Relaxed structures: CuZn(110) on SiO2(0001) (quartz structure)

The metal film is strained to fit the substrate, and the learned potential PET-MAD placed it. DFT then relaxed the substrate's upper half and the film's two nearest planes, with the rest of the film rigid.

The interface (28 Cu, 72 O, 36 Si and 28 Zn atoms), relaxed in r2SCAN+rVV10:
164
Lattice="-2.4364 4.2199 0 -14.6183 -8.4399 0 0 0 34.0368" pbc="T T F"
O -14.824 -4.5 5.5
O -9.951 -4.5 5.5
O -7.515 -0.28 5.5
O -2.642 -0.28 5.5
O -12.771 -6.153 5.584
O -10.335 -1.933 5.584
O -5.462 -1.933 5.584
O -3.026 2.287 5.584
O -14.834 -7.763 5.731
O -12.398 -3.543 5.731
O -7.525 -3.543 5.731
O -5.089 0.677 5.731
Si -13.361 -4.767 6.125
Si -8.489 -4.767 6.125
Si -6.052 -0.547 6.125
Si -1.179 -0.547 6.125
Si -13.3 -7.563 6.151
Si -10.864 -3.343 6.151
Si -5.991 -3.343 6.151
Si -3.554 0.877 6.151
O -13.506 -4.883 7.739
O -8.633 -4.883 7.739
O -6.196 -0.663 7.739
O -1.324 -0.663 7.739
O -15.605 -3.395 7.778
O -10.732 -3.395 7.778
O -8.295 0.825 7.778
O -3.422 0.825 7.778
Si -14.685 -4.351 8.711
Si -9.812 -4.351 8.711
Si -7.375 -0.131 8.711
Si -2.503 -0.132 8.711
O -15.648 -5.514 9.27
O -10.775 -5.514 9.27
O -8.338 -1.294 9.27
O -3.466 -1.294 9.27
O -13.979 -3.663 9.984
O -9.106 -3.663 9.984
O -6.67 0.557 9.984
O -1.797 0.557 9.984
Si -13.32 -2.298 10.525
Si -8.447 -2.298 10.525
Si -6.011 1.922 10.525
Si -1.138 1.922 10.525
O -14.277 -6.737 11.128
O -11.841 -2.517 11.128
O -6.968 -2.517 11.128
O -4.532 1.703 11.128
O -11.833 -5.953 11.708
O -9.397 -1.733 11.708
O -4.524 -1.733 11.708
O -2.087 2.487 11.708
Si -13.313 -6.179 12.306
Si -10.877 -1.959 12.306
Si -6.004 -1.959 12.306
Si -3.567 2.261 12.306
O -13.809 -4.776 12.93
O -8.941 -4.777 12.929
O -6.504 -0.555 12.924
O -1.627 -0.554 12.925
O -13.308 -7.308 13.468
O -10.873 -3.087 13.469
O -6 -3.085 13.47
O -3.562 1.134 13.469
Si -14.807 -4.241 14.091
Si -9.937 -4.243 14.09
Si -7.5 -0.023 14.085
Si -2.624 -0.022 14.087
O -15.652 -5.503 14.628
O -10.785 -5.5 14.633
O -8.351 -1.281 14.619
O -3.47 -1.285 14.618
O -6.707 0.584 15.348
O -14.02 -3.629 15.356
O -9.146 -3.632 15.352
O -1.835 0.587 15.351
Si -13.482 -2.218 15.913
Si -8.609 -2.218 15.901
Si -6.166 1.996 15.897
Si -1.296 1.998 15.907
O -14.633 -6.771 16.844
O -12.2 -2.548 16.849
O -7.322 -2.542 16.832
O -4.882 1.667 16.829
O -12.089 -5.675 16.884
O -9.654 -1.454 16.87
O -4.775 -1.459 16.864
O -2.341 2.762 16.875
Si -14.527 -6.856 18.466
Si -12.075 -5.498 18.497
Si -12.088 -2.626 18.471
Si -7.21 -2.626 18.454
Si -9.632 -1.276 18.482
Si -4.755 -1.285 18.476
Si -4.775 1.58 18.451
Si -2.328 2.935 18.486
O -16.365 -4.062 18.889
O -11.497 -4.054 18.899
O -9.049 0.168 18.877
O -4.167 0.157 18.873
O -13.575 -5.685 19.026
O -11.129 -1.456 19.02
O -6.255 -1.455 19.008
O -3.83 2.756 19.012
O -13.547 -2.411 19.123
O -8.671 -2.415 19.102
O -6.24 1.785 19.093
O -1.372 1.794 19.111
Zn -10.77 -6.206 22.227
Zn -14.596 -4.392 22.197
Zn -9.382 -3.792 22.198
Zn -7.979 -1.381 22.229
Zn -2.758 -0.773 22.215
Zn -6.598 1.034 22.21
Zn -1.375 1.634 22.223
Cu -13.384 -6.501 22.372
Cu -11.984 -4.091 22.37
Cu -6.772 -3.498 22.369
Cu -10.599 -1.677 22.372
Cu -5.374 -1.068 22.374
Cu -3.99 1.33 22.376
Cu -2.582 3.754 22.376
Zn -13.861 -7.837 24.416
Cu -15.092 -5.728 24.379
Zn -12.468 -5.43 24.41
Cu -9.872 -5.125 24.382
Cu -13.702 -3.325 24.379
Zn -11.08 -3.015 24.412
Cu -8.482 -2.725 24.378
Zn -5.86 -2.414 24.408
Zn -9.683 -0.609 24.414
Cu -7.085 -0.301 24.384
Zn -4.462 -0.005 24.418
Cu -1.864 0.299 24.381
Cu -5.694 2.103 24.378
Zn -3.072 2.41 24.41
Cu -12.857 -6.824 26.482
Zn -14.075 -4.714 26.482
Cu -11.464 -4.412 26.482
Zn -8.854 -4.111 26.482
Zn -12.683 -2.302 26.482
Cu -10.072 -2.001 26.482
Zn -7.462 -1.699 26.482
Cu -4.851 -1.398 26.482
Zn -2.241 -1.097 26.482
Cu -8.68 0.411 26.482
Zn -6.07 0.712 26.482
Cu -3.459 1.013 26.482
Zn -0.849 1.315 26.482
Cu -2.067 3.425 26.482
Cu -14.771 -5.919 28.537
Zn -12.16 -5.618 28.537
Cu -9.55 -5.316 28.537
Zn -15.989 -3.809 28.537
Cu -13.379 -3.508 28.537
Zn -10.768 -3.207 28.537
Cu -8.158 -2.905 28.537
Zn -5.547 -2.604 28.537
Zn -9.376 -0.795 28.537
Cu -6.766 -0.494 28.537
Zn -4.155 -0.192 28.537
Cu -1.545 0.109 28.537
Cu -5.373 1.918 28.537
Zn -2.763 2.219 28.537

The strained film alone (28 Cu and 28 Zn atoms), relaxed in r2SCAN+rVV10:
56
Lattice="-2.4364 4.2199 0 -14.6183 -8.4399 0 0 0 34.0368" pbc="T T F"
Zn -10.77 -6.206 22.227
Zn -14.596 -4.392 22.197
Zn -9.382 -3.792 22.198
Zn -7.979 -1.381 22.229
Zn -2.758 -0.773 22.215
Zn -6.598 1.034 22.21
Zn -1.375 1.634 22.223
Cu -13.384 -6.501 22.372
Cu -11.984 -4.091 22.37
Cu -6.772 -3.498 22.369
Cu -10.599 -1.677 22.372
Cu -5.374 -1.068 22.374
Cu -3.99 1.33 22.376
Cu -2.582 3.754 22.376
Zn -13.861 -7.837 24.416
Cu -15.092 -5.728 24.379
Zn -12.468 -5.43 24.41
Cu -9.872 -5.125 24.382
Cu -13.702 -3.325 24.379
Zn -11.08 -3.015 24.412
Cu -8.482 -2.725 24.378
Zn -5.86 -2.414 24.408
Zn -9.683 -0.609 24.414
Cu -7.085 -0.301 24.384
Zn -4.462 -0.005 24.418
Cu -1.864 0.299 24.381
Cu -5.694 2.103 24.378
Zn -3.072 2.41 24.41
Cu -12.857 -6.824 26.482
Zn -14.075 -4.714 26.482
Cu -11.464 -4.412 26.482
Zn -8.854 -4.111 26.482
Zn -12.683 -2.302 26.482
Cu -10.072 -2.001 26.482
Zn -7.462 -1.699 26.482
Cu -4.851 -1.398 26.482
Zn -2.241 -1.097 26.482
Cu -8.68 0.411 26.482
Zn -6.07 0.712 26.482
Cu -3.459 1.013 26.482
Zn -0.849 1.315 26.482
Cu -2.067 3.425 26.482
Cu -14.771 -5.919 28.537
Zn -12.16 -5.618 28.537
Cu -9.55 -5.316 28.537
Zn -15.989 -3.809 28.537
Cu -13.379 -3.508 28.537
Zn -10.768 -3.207 28.537
Cu -8.158 -2.905 28.537
Zn -5.547 -2.604 28.537
Zn -9.376 -0.795 28.537
Cu -6.766 -0.494 28.537
Zn -4.155 -0.192 28.537
Cu -1.545 0.109 28.537
Cu -5.373 1.918 28.537
Zn -2.763 2.219 28.537

The substrate's slab alone (72 O and 36 Si atoms), relaxed in r2SCAN+rVV10:
108
Lattice="-2.4364 4.2199 0 -14.6183 -8.4399 0 0 0 34.0368" pbc="T T F"
O -14.824 -4.5 5.5
O -9.951 -4.5 5.5
O -7.515 -0.28 5.5
O -2.642 -0.28 5.5
O -12.771 -6.153 5.584
O -10.335 -1.933 5.584
O -5.462 -1.933 5.584
O -3.026 2.287 5.584
O -14.834 -7.763 5.731
O -12.398 -3.543 5.731
O -7.525 -3.543 5.731
O -5.089 0.677 5.731
Si -13.361 -4.767 6.125
Si -8.489 -4.767 6.125
Si -6.052 -0.547 6.125
Si -1.179 -0.547 6.125
Si -13.3 -7.563 6.151
Si -10.864 -3.343 6.151
Si -5.991 -3.343 6.151
Si -3.554 0.877 6.151
O -13.506 -4.883 7.739
O -8.633 -4.883 7.739
O -6.196 -0.663 7.739
O -1.324 -0.663 7.739
O -15.605 -3.395 7.778
O -10.732 -3.395 7.778
O -8.295 0.825 7.778
O -3.422 0.825 7.778
Si -14.685 -4.351 8.711
Si -9.812 -4.351 8.711
Si -7.375 -0.131 8.711
Si -2.503 -0.132 8.711
O -15.648 -5.514 9.27
O -10.775 -5.514 9.27
O -8.338 -1.294 9.27
O -3.466 -1.294 9.27
O -13.979 -3.663 9.984
O -9.106 -3.663 9.984
O -6.67 0.557 9.984
O -1.797 0.557 9.984
Si -13.32 -2.298 10.525
Si -8.447 -2.298 10.525
Si -6.011 1.922 10.525
Si -1.138 1.922 10.525
O -14.277 -6.737 11.128
O -11.841 -2.517 11.128
O -6.968 -2.517 11.128
O -4.532 1.703 11.128
O -11.833 -5.953 11.708
O -9.397 -1.733 11.708
O -4.524 -1.733 11.708
O -2.087 2.487 11.708
Si -13.313 -6.179 12.306
Si -10.877 -1.959 12.306
Si -6.004 -1.959 12.306
Si -3.567 2.261 12.306
O -13.805 -4.77 12.927
O -8.932 -4.771 12.927
O -6.495 -0.55 12.927
O -1.623 -0.55 12.927
O -13.306 -7.302 13.474
O -10.87 -3.082 13.474
O -5.997 -3.082 13.474
O -3.561 1.137 13.474
Si -14.802 -4.238 14.089
Si -9.93 -4.238 14.089
Si -7.493 -0.018 14.089
Si -2.62 -0.018 14.089
O -15.65 -5.5 14.622
O -10.777 -5.5 14.622
O -8.341 -1.28 14.622
O -3.468 -1.28 14.622
O -14.013 -3.632 15.357
O -9.14 -3.632 15.357
O -6.703 0.588 15.357
O -1.831 0.588 15.357
Si -13.472 -2.217 15.905
Si -8.599 -2.217 15.905
Si -6.163 2.003 15.905
Si -1.29 2.003 15.905
O -14.622 -6.758 16.838
O -12.186 -2.538 16.838
O -7.313 -2.538 16.838
O -4.876 1.682 16.838
O -12.079 -5.668 16.873
O -9.643 -1.448 16.873
O -4.77 -1.448 16.873
O -2.334 2.772 16.873
Si -14.512 -6.838 18.464
Si -12.059 -5.491 18.487
Si -12.076 -2.618 18.464
Si -7.203 -2.618 18.464
Si -9.622 -1.271 18.486
Si -4.75 -1.271 18.486
Si -4.767 1.602 18.464
Si -2.313 2.949 18.487
O -16.355 -4.046 18.89
O -11.482 -4.046 18.89
O -9.046 0.174 18.89
O -4.173 0.174 18.89
O -13.555 -5.673 19.025
O -11.119 -1.453 19.025
O -6.246 -1.453 19.025
O -3.81 2.767 19.025
O -13.535 -2.405 19.113
O -8.663 -2.405 19.113
O -6.226 1.814 19.113
O -1.353 1.814 19.113

The strained film alone (28 Cu and 28 Zn atoms), relaxed in r2SCAN+rVV10:
56
Lattice="-2.4364 4.2199 0 -14.6183 -8.4399 0 0 0 34.0368" pbc="T T F"
Zn -14.038 -4.719 21.123
Zn -8.817 -4.116 21.123
Zn -12.646 -2.308 21.123
Zn -7.425 -1.705 21.123
Zn -2.204 -1.102 21.123
Zn -6.033 0.707 21.123
Zn -0.812 1.309 21.123
Cu -12.82 -6.829 21.29
Cu -11.428 -4.418 21.29
Cu -10.035 -2.006 21.29
Cu -4.815 -1.404 21.29
Cu -8.643 0.405 21.29
Cu -3.422 1.008 21.29
Cu -2.03 3.419 21.29
Cu -14.734 -5.924 23.288
Zn -12.124 -5.623 23.331
Cu -9.513 -5.321 23.288
Zn -15.952 -3.815 23.331
Cu -13.342 -3.513 23.288
Zn -10.731 -3.212 23.331
Cu -8.121 -2.91 23.288
Zn -5.511 -2.609 23.331
Zn -9.339 -0.8 23.331
Cu -6.729 -0.499 23.288
Zn -4.118 -0.197 23.331
Cu -1.508 0.104 23.288
Cu -5.337 1.913 23.288
Zn -2.726 2.214 23.331
Cu -12.818 -6.829 25.402
Zn -14.036 -4.719 25.402
Cu -11.425 -4.417 25.402
Zn -8.815 -4.116 25.402
Zn -12.644 -2.307 25.402
Cu -10.033 -2.006 25.402
Zn -7.423 -1.705 25.402
Cu -4.812 -1.403 25.402
Zn -2.202 -1.102 25.402
Cu -8.641 0.406 25.402
Zn -6.031 0.707 25.402
Cu -3.42 1.008 25.402
Zn -0.81 1.31 25.402
Cu -2.028 3.42 25.402
Cu -14.732 -5.924 27.457
Zn -12.121 -5.623 27.457
Cu -9.511 -5.322 27.457
Zn -15.95 -3.815 27.457
Cu -13.34 -3.513 27.457
Zn -10.729 -3.212 27.457
Cu -8.119 -2.91 27.457
Zn -5.508 -2.609 27.457
Zn -9.337 -0.8 27.457
Cu -6.727 -0.499 27.457
Zn -4.116 -0.197 27.457
Cu -1.506 0.104 27.457
Cu -5.334 1.913 27.457
Zn -2.724 2.214 27.457
